Relaxed structures: Pm-3m SrMg(100) on P63/mmc Ru(10-10)

2 cells of SrMg(100) on 3 of Ru(10-10), with [010] along [0001]; the film is strained by +2.1% and −3.1% in the plane and +0.2% along its normal. The learned potential PET-MAD placed the film on the substrate, for up to three pairs of terminations. DFT then relaxed up to 6 Å on each side of the interface, with the rest of the substrate held and the rest of the film rigid, and the same atoms of each slab alone.

The interface (6 Mg, 30 Ru and 6 Sr atoms), relaxed in r2SCAN+rVV10:
42
Lattice="0 4.2669 0 -8.0975 0 0 0 0 35.84" pbc="T T F"
Ru -8.097 3.196 7.122
Ru -5.397 3.196 7.122
Ru -2.698 3.196 7.122
Ru -6.746 1.063 7.783
Ru -4.047 1.063 7.783
Ru -1.348 1.063 7.783
Ru -6.749 3.199 9.307
Ru -4.05 3.199 9.307
Ru -1.35 3.199 9.307
Ru -5.399 1.065 10.076
Ru -2.699 1.065 10.076
Ru 0 1.065 10.076
Ru -5.399 3.2 11.661
Ru -2.7 3.2 11.661
Ru -0.001 3.2 11.661
Ru -6.75 1.066 12.43
Ru -4.049 1.066 12.416
Ru -1.349 1.066 12.43
Ru -6.754 3.2 14.01
Ru -4.049 3.2 13.967
Ru -1.345 3.199 14.011
Ru -5.401 1.066 14.762
Ru -2.698 1.066 14.763
Ru -0.001 1.066 14.78
Ru -5.378 3.2 16.206
Ru -2.722 3.2 16.208
Ru 0 3.2 16.374
Ru -6.737 1.067 17.062
Ru -4.049 1.066 17.106
Ru -1.36 1.066 17.062
Mg -5.772 3.201 18.71
Mg -2.295 3.201 18.708
Sr -8.083 1.068 20.073
Sr -4.032 1.068 20.647
Mg -6.248 3.202 22.352
Mg -1.817 3.202 22.353
Sr -8.08 1.069 24.52
Sr -4.031 1.069 24.52
Mg -6.059 3.197 26.602
Mg -2.01 3.197 26.602
Sr -8.085 1.066 28.684
Sr -4.036 1.066 28.684

The strained slab of Pm-3m SrMg(100) alone (6 Mg and 6 Sr atoms), relaxed in r2SCAN+rVV10:
12
Lattice="0 4.2669 0 -8.0975 0 0 0 0 24" pbc="T T F"
Mg -5.607 3.202 6.873
Mg -2.45 3.203 6.872
Sr -8.077 1.069 8.742
Sr -4.028 1.069 9.138
Mg -6.168 3.204 10.975
Mg -1.888 3.203 10.975
Sr -8.076 1.071 13.042
Sr -4.027 1.071 13.042
Mg -6.055 3.2 15.124
Mg -2.006 3.2 15.124
Sr -8.081 1.068 17.207
Sr -4.032 1.068 17.207

The interface (6 Mg, 30 Ru and 6 Sr atoms), relaxed in r2SCAN+rVV10:
42
Lattice="0 4.2669 0 -8.0975 0 0 0 0 35.84" pbc="T T F"
Ru -8.097 3.196 6.621
Ru -5.397 3.196 6.621
Ru -2.698 3.196 6.621
Ru -6.746 1.063 7.283
Ru -4.047 1.063 7.283
Ru -1.348 1.063 7.283
Ru -6.749 3.199 8.806
Ru -4.05 3.199 8.806
Ru -1.35 3.199 8.806
Ru -5.399 1.065 9.576
Ru -2.699 1.065 9.576
Ru 0 1.065 9.576
Ru -5.399 3.2 11.16
Ru -2.7 3.2 11.16
Ru -0.001 3.2 11.16
Ru -6.746 1.066 11.913
Ru -4.052 1.066 11.917
Ru -1.349 1.066 11.923
Ru -6.745 3.199 13.492
Ru -4.055 3.199 13.495
Ru -1.348 3.199 13.501
Ru -2.699 1.065 14.243
Ru -0.002 1.065 14.249
Ru -5.399 1.066 14.268
Ru -8.076 3.198 15.791
Ru -5.404 3.2 15.759
Ru -2.717 3.198 15.812
Ru -4.021 1.064 16.54
Ru -1.357 1.065 16.486
Ru -6.771 1.064 16.57
Sr -5.167 3.19 18.772
Sr -1.13 3.195 18.779
Mg -7.213 1.056 20.973
Mg -3.131 1.056 20.995
Sr -5.173 3.188 22.954
Sr -1.12 3.188 22.953
Mg -7.195 1.054 24.938
Mg -3.147 1.054 24.938
Sr -5.175 3.183 27.04
Sr -1.126 3.183 27.04
Mg -7.2 1.049 29.102
Mg -3.151 1.049 29.102

The strained slab of Pm-3m SrMg(100) alone (6 Mg and 6 Sr atoms), relaxed in r2SCAN+rVV10:
12
Lattice="0 4.2669 0 -8.0975 0 0 0 0 24" pbc="T T F"
Sr -5.173 3.177 6.799
Sr -1.123 3.183 6.8
Mg -7.194 1.044 8.877
Mg -3.145 1.044 8.873
Sr -5.169 3.18 10.954
Sr -1.123 3.176 10.953
Mg -7.194 1.045 13.037
Mg -3.145 1.045 13.037
Sr -5.173 3.174 15.139
Sr -1.125 3.174 15.139
Mg -7.198 1.04 17.201
Mg -3.15 1.04 17.201
